Relaxed surfaces of RuSbS (P21/c)

Miller indices refer to the conventional cell with roughly a = 6.2 Å, b = 6.1 Å, c = 6.2 Å, beta = 111.7°. A slab's termination, or an adsorbate's site, needn't be the most stable one. Unless it was free, the lattice is the bulk crystal's, which may come from another functional.

A (010) slab (8 Ru, 8 S and 8 Sb atoms), relaxed in r2SCAN:
24
Lattice="6.2204 0 0 -2.2933 5.7953 0 0 0 25.2848" pbc="T T F"
S 0.233 1.929 7.243
Sb 1.976 5.046 7.157
Ru -0.332 3.981 8.09
Ru 4.361 1.741 8.236
Sb 1.924 0.739 8.763
S 3.714 3.938 8.826
S 4.877 1.015 10.264
Sb 0.736 3.651 10.342
Ru 3.089 4.663 11.038
Ru 0.804 1.149 11.167
Sb 3.169 2.155 11.895
S -0.989 4.763 11.923
S 0.158 1.865 13.362
Sb 2.023 5.053 13.39
Ru -0.342 4.047 14.118
Ru 4.236 1.765 14.246
Sb 1.882 0.754 14.943
S 3.73 3.913 15.021
S 4.861 1.041 16.459
Sb 0.777 3.637 16.521
Ru 3.215 4.638 17.049
Ru 0.815 1.083 17.195
S -0.914 4.827 18.042
Sb 3.122 2.149 18.128

A (11-1) slab (12 Ru, 12 S and 12 Sb atoms), relaxed in r2SCAN:
36
Lattice="7.0005 0 0 -3.4895 8.0277 0 0 0 25.946" pbc="T T F"
S 0.008 5.669 7.404
Sb 3.43 5.965 7.651
Sb 1.668 2.274 8.402
S 5.332 2.465 8.374
Ru -1.385 4.71 8.945
Ru 6.599 0.646 9.053
Ru 1.388 4.841 9.094
Ru 3.881 0.894 9.195
Sb -1.645 7.295 9.59
S 1.62 7.08 9.879
Sb 3.552 4.445 10.59
S -0.115 4.296 10.807
S 3.565 1.896 11.173
Sb -0.054 1.752 11.362
S -1.651 7.136 12.225
Sb 1.677 6.962 12.432
Ru 2.079 1.375 12.91
Ru -0.353 5.356 12.946
Ru 4.9 1.468 13.036
Ru 3.843 5.515 13
Sb 1.812 3.908 13.514
S 5.14 3.734 13.721
Sb 0.033 1.091 14.584
S 3.414 0.947 14.773
S 3.605 6.575 15.139
Sb -0.063 6.425 15.356
S 1.869 3.791 16.067
Sb 5.134 3.575 16.356
Ru 3.098 1.949 16.751
Ru 0.38 2.196 16.893
Ru 2.102 6.03 16.852
Ru -2.126 6.161 17.001
Sb 5.311 0.569 17.544
S 1.647 0.378 17.572
Sb 0.06 4.905 18.295
S 3.481 5.202 18.542

A (001) slab (8 Ru, 8 S and 8 Sb atoms), relaxed in r2SCAN:
24
Lattice="6.1585 0 0 0 6.2204 0 0 0 24.5144" pbc="T T F"
Sb 5.308 3.079 7.321
S 3.886 6.037 7.581
Ru 3.04 1.918 7.743
S 0.825 1.271 8.251
Ru 5.997 5.345 8.3
Sb 2.269 4.328 8.541
Sb 3.884 1.896 10.141
S 5.346 4.898 10.402
Ru 0.087 0.818 10.502
Ru 3.149 4.252 11.115
S 2.268 0.174 11.216
Sb 0.792 3.188 11.51
Sb 5.367 0.739 13.005
S 3.891 3.753 13.298
Ru 3.01 5.896 13.4
Ru 6.071 3.109 14.012
S 0.812 5.249 14.112
Sb 2.274 2.031 14.373
Sb 3.889 5.819 15.973
Ru 0.161 4.802 16.214
S 5.334 2.656 16.264
Ru 3.119 2.009 16.771
S 2.273 4.111 16.933
Sb 0.851 0.848 17.193

A (100) slab (8 Ru, 8 S and 8 Sb atoms), relaxed in r2SCAN:
24
Lattice="6.1585 0 0 0 6.2326 0 0 0 24.2858" pbc="T T F"
S 2.212 2.184 7.354
S 0.867 5.301 7.354
Ru 2.903 0.044 7.699
Ru 0.177 3.161 7.699
Sb 5.353 0.788 8.301
Sb 3.885 3.904 8.301
Sb 0.804 3.107 10.164
Sb 2.275 6.223 10.164
Ru 6.074 0.773 10.966
Ru 3.164 3.89 10.966
S 3.898 1.67 11.28
S 5.34 4.787 11.28
S 0.819 1.446 13.006
S 2.26 4.562 13.006
Ru 2.994 2.343 13.32
Ru 0.085 5.459 13.32
Sb 3.883 0.009 14.122
Sb 5.355 3.125 14.122
Sb 2.273 2.328 15.985
Sb 0.806 5.445 15.985
Ru 5.982 3.072 16.587
Ru 3.256 6.188 16.587
S 5.292 0.932 16.931
S 3.946 4.048 16.931
